Relaxed surfaces of InZr6N4 (Cmcm)

Miller indices refer to the conventional cell with roughly a = 3.3 Å, b = 11.0 Å, c = 17.2 Å. A slab's termination, or an adsorbate's site, needn't be the most stable one. Unless it was free, the lattice is the bulk crystal's, which may come from another functional.

A (130) slab (10 In, 40 N and 60 Zr atoms), relaxed in LDA:
110
Lattice="7.4147 0 0 0 17.1948 0 0 0 27.3857" pbc="T T F"
In 1.193 4.299 7.224
Zr 6.527 2.363 7.858
Zr 6.527 6.234 7.858
Zr 3.996 4.299 7.955
N 4.431 2.065 8.158
N 4.431 6.533 8.158
N 0.044 0.651 8.624
Zr 2.31 1.4 8.575
Zr 2.31 7.197 8.575
N 0.044 7.946 8.624
Zr 5.252 0.036 9.009
Zr 5.252 8.561 9.009
N 2.97 9.198 9.057
N 2.97 16.595 9.057
Zr 0.675 9.851 9.377
N 5.985 10.682 9.409
N 5.985 15.11 9.409
Zr 0.675 15.941 9.377
In 1.698 12.896 9.521
Zr 3.845 11.035 9.676
Zr 6.332 12.896 9.686
Zr 3.845 14.757 9.676
In 6.589 4.299 9.903
Zr 1.947 4.299 10.215
Zr 4.419 2.519 10.378
Zr 4.419 6.079 10.378
N 2.242 2.053 10.607
N 2.242 6.545 10.607
Zr 0.043 1.402 10.885
Zr 0.043 7.195 10.885
N 5.253 0.648 11.124
N 5.253 7.949 11.124
Zr 3.007 8.599 11.29
Zr 3.007 17.193 11.29
N 0.736 9.241 11.455
N 0.736 16.552 11.455
Zr 5.915 9.97 11.684
Zr 5.915 15.823 11.684
N 3.771 10.665 11.855
N 3.771 15.127 11.855
Zr 1.629 11.135 12.136
Zr 4.097 12.896 12.068
Zr 1.629 14.657 12.136
In 6.86 12.896 12.442
In 4.293 4.299 12.577
Zr 2.137 2.472 12.741
Zr 7.082 4.299 12.723
Zr 2.137 6.126 12.741
N 0.002 2.068 13.079
N 0.002 6.53 13.079
Zr 5.271 1.379 13.338
Zr 5.271 7.218 13.338
N 3.039 0.662 13.512
N 3.039 7.935 13.512
Zr 0.786 0 13.693
Zr 0.786 8.597 13.693
N 5.947 9.26 13.874
N 5.947 16.533 13.874
Zr 3.715 9.976 14.047
Zr 3.715 15.816 14.047
N 1.57 10.665 14.306
N 1.57 15.127 14.306
Zr 6.849 11.069 14.645
Zr 6.849 14.723 14.645
Zr 1.904 12.896 14.662
In 4.693 12.896 14.809
In 2.126 4.299 14.944
Zr 7.357 2.538 15.25
Zr 7.357 6.059 15.25
Zr 4.889 4.299 15.317
N 5.215 2.067 15.531
N 5.215 6.53 15.531
Zr 3.071 1.372 15.702
Zr 3.071 7.225 15.702
N 0.835 0.643 15.931
N 0.835 7.954 15.931
Zr 5.979 0.002 16.095
Zr 5.979 8.596 16.095
N 3.733 9.246 16.262
N 3.733 16.547 16.262
Zr 1.529 10 16.501
Zr 1.529 15.793 16.501
N 6.744 10.65 16.778
N 6.744 15.142 16.778
Zr 4.567 11.116 17.008
Zr 4.567 14.676 17.008
Zr 7.039 12.896 17.171
In 2.397 12.896 17.482
Zr 5.141 2.438 17.71
Zr 2.654 4.299 17.7
Zr 5.141 6.16 17.71
In 7.288 4.299 17.865
Zr 0.897 1.254 18.008
N 3.001 2.085 17.977
N 3.001 6.513 17.977
Zr 0.897 7.343 18.008
N 6.017 0.6 18.329
N 6.017 7.997 18.329
Zr 3.734 8.633 18.376
Zr 3.734 17.159 18.376
N 1.527 9.249 18.762
Zr 6.676 9.997 18.811
Zr 6.676 15.795 18.811
N 1.527 16.544 18.762
N 4.555 10.662 19.228
N 4.555 15.13 19.228
Zr 4.99 12.896 19.43
Zr 2.459 10.961 19.528
Zr 2.459 14.832 19.528
In 0.378 12.896 20.162

A (130) slab with In2 beyond the crystal's formula (10 In, 32 N and 48 Zr atoms), relaxed in LDA:
90
Lattice="7.4147 0 0 0 17.1948 0 0 0 24.9281" pbc="T T F"
In 1.207 4.299 7.248
In 3.803 12.896 7.354
Zr 6.532 2.384 7.864
Zr 6.532 6.213 7.864
Zr 3.992 4.299 7.961
N 4.429 2.093 8.189
N 4.429 6.505 8.189
N 0.047 0.68 8.639
Zr 2.321 1.439 8.609
Zr 2.321 7.159 8.609
N 0.047 7.917 8.639
Zr 5.24 0.072 9.004
Zr 5.24 8.526 9.004
N 2.986 9.141 9.093
N 2.986 16.651 9.093
Zr 0.674 9.839 9.342
Zr 0.674 15.954 9.342
N 5.997 10.622 9.426
Zr 6.254 12.896 9.444
N 5.997 15.171 9.426
In 1.643 12.896 9.5
Zr 3.845 11.029 9.643
Zr 3.845 14.763 9.643
In 6.61 4.299 9.928
Zr 1.938 4.299 10.266
Zr 4.419 2.566 10.416
Zr 4.419 6.032 10.416
N 2.255 2.076 10.671
N 2.255 6.522 10.671
Zr 0.057 1.436 10.89
Zr 0.057 7.161 10.89
N 5.256 0.648 11.093
N 5.256 7.949 11.093
Zr 3.016 0.03 11.317
Zr 3.016 8.567 11.317
N 0.736 9.248 11.392
N 0.736 16.544 11.392
Zr 5.914 9.977 11.661
Zr 5.914 15.815 11.661
N 3.778 10.675 11.821
N 3.778 15.117 11.821
Zr 1.657 11.139 12.114
Zr 1.657 14.653 12.114
Zr 4.121 12.896 12.176
In 6.88 12.896 12.222
In 4.316 4.299 12.706
Zr 2.124 2.542 12.814
Zr 7.075 4.299 12.752
Zr 2.124 6.055 12.814
N 0.003 2.077 13.107
N 0.003 6.52 13.107
Zr 5.281 1.38 13.267
Zr 5.281 7.218 13.267
N 3.045 0.651 13.537
N 3.045 7.946 13.537
Zr 0.765 8.628 13.611
Zr 0.765 17.164 13.611
N 5.939 9.245 13.835
N 5.939 16.547 13.835
Zr 3.724 10.034 14.038
Zr 3.724 15.759 14.038
N 1.526 10.673 14.257
N 1.526 15.119 14.257
Zr 6.777 11.163 14.512
Zr 6.777 14.629 14.512
Zr 1.843 12.896 14.662
In 4.586 12.896 15
Zr 7.35 2.432 15.285
Zr 7.35 6.165 15.285
In 2.138 4.299 15.428
N 5.198 2.024 15.502
Zr 4.941 4.299 15.484
N 5.198 6.573 15.502
Zr 3.107 1.241 15.586
Zr 3.107 7.356 15.586
N 0.795 0.543 15.836
N 0.795 8.054 15.836
Zr 5.955 8.669 15.924
Zr 5.955 17.123 15.924
N 3.734 9.277 16.289
Zr 1.46 10.036 16.319
Zr 1.46 15.756 16.319
N 3.734 16.515 16.289
N 6.766 10.69 16.74
N 6.766 15.102 16.74
Zr 7.204 12.896 16.967
Zr 4.663 10.982 17.064
Zr 4.663 14.811 17.064
In 7.393 4.299 17.574
In 2.574 12.896 17.68

A (130) slab with InN2Zr6 beyond the crystal's formula (10 In, 38 N and 60 Zr atoms), relaxed in LDA:
108
Lattice="7.4147 0 0 0 17.1948 0 0 0 27.3857" pbc="T T F"
In 1.212 4.261 7.195
Zr 6.557 6.173 7.849
Zr 6.519 2.379 7.854
Zr 3.989 4.298 7.946
N 4.432 6.496 8.143
N 4.421 2.076 8.166
N 0.025 0.677 8.636
Zr 2.297 1.43 8.573
Zr 2.313 7.132 8.553
N 0.054 7.906 8.604
Zr 5.227 0.062 9.012
Zr 5.224 8.448 8.981
N 2.98 9.157 9.015
N 2.941 16.621 9.041
Zr 0.844 9.748 9.345
N 5.947 15.176 9.389
Zr 0.679 15.981 9.379
In 1.678 12.836 9.536
Zr 3.842 11.003 9.659
Zr 6.307 13.108 9.678
Zr 3.787 14.791 9.675
In 6.584 4.282 9.928
Zr 1.927 4.297 10.207
Zr 4.401 2.534 10.391
Zr 4.416 6.05 10.38
N 2.23 2.068 10.617
N 2.251 6.511 10.611
Zr 0.03 1.417 10.895
Zr 0.027 7.188 10.868
N 5.246 0.658 11.127
N 5.266 7.924 11.133
Zr 2.997 0.016 11.291
Zr 3.032 8.588 11.283
N 0.745 9.238 11.45
N 0.729 16.562 11.464
Zr 5.929 9.936 11.73
Zr 5.901 15.82 11.684
N 3.797 10.651 11.854
N 3.752 15.134 11.859
Zr 4.128 12.876 12.021
Zr 1.643 11.116 12.108
Zr 1.619 14.654 12.113
In 6.879 12.873 12.424
In 4.286 4.3 12.613
Zr 7.077 4.302 12.738
Zr 2.123 6.13 12.74
Zr 2.129 2.48 12.752
N 7.411 2.071 13.096
N 7.41 6.526 13.091
Zr 5.27 1.383 13.346
Zr 5.266 7.209 13.333
N 3.036 0.661 13.512
N 3.042 7.943 13.52
Zr 0.786 0 13.693
Zr 0.786 8.597 13.693
N 5.944 9.252 13.866
N 5.95 16.534 13.874
Zr 3.717 15.812 14.04
Zr 3.72 9.986 14.053
N 1.576 10.668 14.295
N 1.575 15.123 14.29
Zr 6.863 11.065 14.646
Zr 1.909 12.893 14.648
Zr 6.858 14.715 14.634
In 4.7 12.895 14.773
In 2.107 4.322 14.961
Zr 7.368 2.541 15.273
Zr 7.343 6.078 15.277
Zr 4.858 4.319 15.365
N 5.234 2.061 15.526
N 5.189 6.544 15.531
Zr 3.085 1.375 15.702
Zr 3.057 7.259 15.655
N 0.843 0.632 15.922
N 0.827 7.957 15.936
Zr 5.954 8.607 16.103
Zr 5.989 17.179 16.095
N 3.72 9.271 16.252
N 3.74 16.537 16.258
Zr 1.545 10.007 16.517
Zr 1.542 15.778 16.491
N 6.735 10.684 16.775
N 6.756 15.127 16.769
Zr 4.57 11.144 17.005
Zr 4.585 14.66 16.995
Zr 7.059 12.898 17.179
In 2.402 12.913 17.458
Zr 5.199 2.404 17.711
Zr 2.68 4.087 17.708
Zr 5.144 6.192 17.727
In 7.308 4.359 17.85
Zr 0.893 1.214 18.007
N 3.039 2.019 17.996
Zr 0.728 7.447 18.04
N 6.045 0.574 18.345
N 6.007 8.038 18.371
Zr 3.762 8.747 18.405
Zr 3.759 17.133 18.373
N 1.518 9.289 18.781
Zr 6.673 10.062 18.832
Zr 6.689 15.765 18.813
N 1.546 16.518 18.75
N 4.555 10.699 19.243
N 4.565 15.119 19.219
Zr 4.997 12.897 19.44
Zr 2.429 11.022 19.536
Zr 2.467 14.816 19.532
In 0.359 12.934 20.191

A (130) slab with InN2Zr4 beyond the crystal's formula (10 In, 38 N and 58 Zr atoms), relaxed in LDA:
106
Lattice="7.4147 0 0 0 17.1948 0 0 0 27.3857" pbc="T T F"
In 1.175 4.313 7.292
Zr 6.567 2.271 7.857
Zr 3.973 4.146 7.91
N 4.449 2.016 8.131
N 0.087 0.604 8.637
Zr 2.336 1.367 8.594
Zr 2.071 7.294 8.602
N 0.108 8.059 8.777
Zr 5.261 0.007 9.016
Zr 5.433 8.564 9.017
N 2.98 9.187 9.055
N 2.99 16.571 9.086
N 5.974 10.644 9.416
N 6 15.093 9.426
Zr 0.699 15.901 9.401
In 6.559 4.629 9.458
Zr 0.71 9.965 9.463
In 1.701 12.907 9.529
Zr 3.847 11.035 9.688
Zr 6.328 12.903 9.702
Zr 3.86 14.736 9.712
Zr 1.915 4.269 10.203
Zr 4.501 2.555 10.34
Zr 4.315 6.104 10.385
N 2.289 2.04 10.608
N 2.172 6.551 10.589
Zr 0.06 1.373 10.873
Zr 0.046 7.249 10.892
N 5.265 0.642 11.115
N 5.254 7.943 11.097
Zr 3.013 8.616 11.282
Zr 3.028 17.188 11.304
N 0.755 9.278 11.511
N 0.757 16.532 11.466
Zr 5.92 9.984 11.693
Zr 5.926 15.816 11.705
N 3.781 10.675 11.882
N 3.779 15.124 11.884
Zr 4.113 12.895 12.105
Zr 1.649 11.163 12.185
Zr 1.642 14.636 12.188
In 4.281 4.315 12.541
In 6.865 12.894 12.456
Zr 7.059 4.294 12.553
Zr 2.141 2.473 12.726
Zr 2.123 6.133 12.727
N 0.003 2.074 13.046
N 7.391 6.515 13.058
Zr 5.273 1.382 13.316
Zr 5.256 7.228 13.303
N 3.038 0.664 13.511
N 3.028 7.943 13.504
Zr 0.786 0 13.693
Zr 0.786 8.597 13.693
N 5.958 9.252 13.881
N 5.948 16.531 13.875
Zr 3.73 9.966 14.083
Zr 3.713 15.813 14.07
N 1.595 10.679 14.328
N 1.568 15.121 14.34
Zr 6.863 11.062 14.659
Zr 6.846 14.722 14.66
Zr 1.927 12.901 14.833
In 4.705 12.88 14.844
In 2.121 4.301 14.93
Zr 7.344 2.559 15.197
Zr 7.337 6.031 15.2
Zr 4.873 4.299 15.28
N 5.207 2.071 15.501
N 5.205 6.52 15.504
Zr 3.061 1.379 15.681
Zr 3.066 7.211 15.693
N 0.815 0.662 15.919
N 0.817 7.917 15.875
Zr 5.959 0.007 16.082
Zr 5.973 8.579 16.104
N 3.732 9.252 16.289
N 3.721 16.553 16.271
Zr 1.525 9.946 16.494
Zr 1.512 15.822 16.513
N 6.815 10.644 16.797
N 6.697 15.155 16.778
Zr 4.671 11.09 17
Zr 4.485 14.639 17.046
Zr 7.071 12.925 17.182
Zr 5.127 2.458 17.674
Zr 2.658 4.292 17.684
Zr 5.139 6.16 17.697
In 7.285 4.287 17.857
Zr 0.861 7.23 17.922
In 2.427 12.566 17.928
Zr 0.873 1.293 17.984
N 2.986 2.102 17.96
N 3.012 6.551 17.97
N 5.996 0.624 18.3
N 6.006 8.008 18.331
Zr 3.554 8.631 18.369
Zr 3.725 17.188 18.37
N 1.464 9.136 18.608
N 1.485 16.591 18.748
Zr 6.915 9.901 18.784
Zr 6.65 15.828 18.791
N 4.537 15.179 19.255
Zr 5.013 13.049 19.476
Zr 2.419 14.924 19.529
In 0.396 12.881 20.094

A (130) slab with In2 beyond the crystal's formula (10 In, 32 N and 48 Zr atoms), relaxed in LDA:
90
Lattice="7.4147 0 0 0 17.1948 0 0 0 29.8434" pbc="T T F"
In 1.875 4.299 7.714
In 6.496 4.299 9.578
Zr 4.316 2.44 10.33
Zr 4.316 6.158 10.33
Zr 1.781 4.299 10.495
N 2.24 2.053 10.683
N 2.24 6.544 10.683
N 5.245 0.699 11.084
Zr 0.104 1.42 11.055
Zr 0.104 7.178 11.055
N 5.245 7.898 11.084
Zr 3.047 0.061 11.466
Zr 3.047 8.536 11.466
N 0.769 9.185 11.543
N 0.769 16.608 11.543
Zr 5.881 9.833 11.801
N 3.773 10.668 11.824
N 3.773 15.124 11.824
Zr 5.881 15.959 11.801
In 6.901 12.896 11.919
Zr 4.116 12.896 12.003
Zr 1.644 11.053 12.122
Zr 1.644 14.74 12.122
In 4.382 4.299 12.437
Zr 7.135 4.299 12.696
Zr 2.198 2.536 12.882
Zr 2.198 6.061 12.882
N 0.039 2.065 13.115
N 0.039 6.532 13.115
Zr 5.266 1.441 13.359
Zr 5.266 7.156 13.359
N 3.053 0.648 13.552
N 3.053 7.949 13.552
Zr 0.806 0.022 13.773
Zr 0.806 8.575 13.773
N 5.953 9.246 13.851
N 5.953 16.546 13.851
Zr 3.712 9.981 14.105
Zr 3.712 15.811 14.105
N 1.561 10.668 14.275
N 1.561 15.125 14.275
Zr 6.851 11.143 14.581
Zr 1.91 12.896 14.603
Zr 6.851 14.649 14.581
In 4.669 12.896 14.731
In 2.107 4.299 15.113
Zr 4.866 4.299 15.24
Zr 7.34 2.546 15.263
Zr 7.34 6.052 15.263
N 5.215 2.07 15.569
N 5.215 6.527 15.569
Zr 3.065 1.384 15.739
Zr 3.065 7.214 15.739
N 0.823 0.648 15.992
N 0.823 7.949 15.992
Zr 5.97 8.62 16.07
Zr 5.97 17.173 16.07
N 3.723 9.246 16.291
N 3.723 16.547 16.291
Zr 1.51 10.039 16.485
Zr 1.51 15.754 16.485
N 6.738 10.663 16.728
N 6.738 15.129 16.728
Zr 4.578 11.133 16.961
Zr 4.578 14.659 16.961
Zr 7.056 12.896 17.148
In 2.395 12.896 17.406
Zr 5.133 2.455 17.721
Zr 5.133 6.142 17.721
Zr 2.66 4.299 17.841
In 7.29 4.299 17.924
Zr 0.896 1.235 18.042
N 3.003 2.071 18.019
N 3.003 6.527 18.019
Zr 0.896 7.362 18.042
N 6.007 0.587 18.3
N 6.007 8.01 18.3
Zr 3.729 8.659 18.378
Zr 3.729 17.134 18.378
N 1.531 9.296 18.76
Zr 6.672 10.017 18.788
Zr 6.672 15.775 18.788
N 1.531 16.496 18.76
N 4.536 10.651 19.16
N 4.536 15.142 19.16
Zr 4.995 12.896 19.349
Zr 2.46 11.037 19.513
Zr 2.46 14.755 19.513
In 0.28 12.896 20.266
In 4.902 12.896 22.13
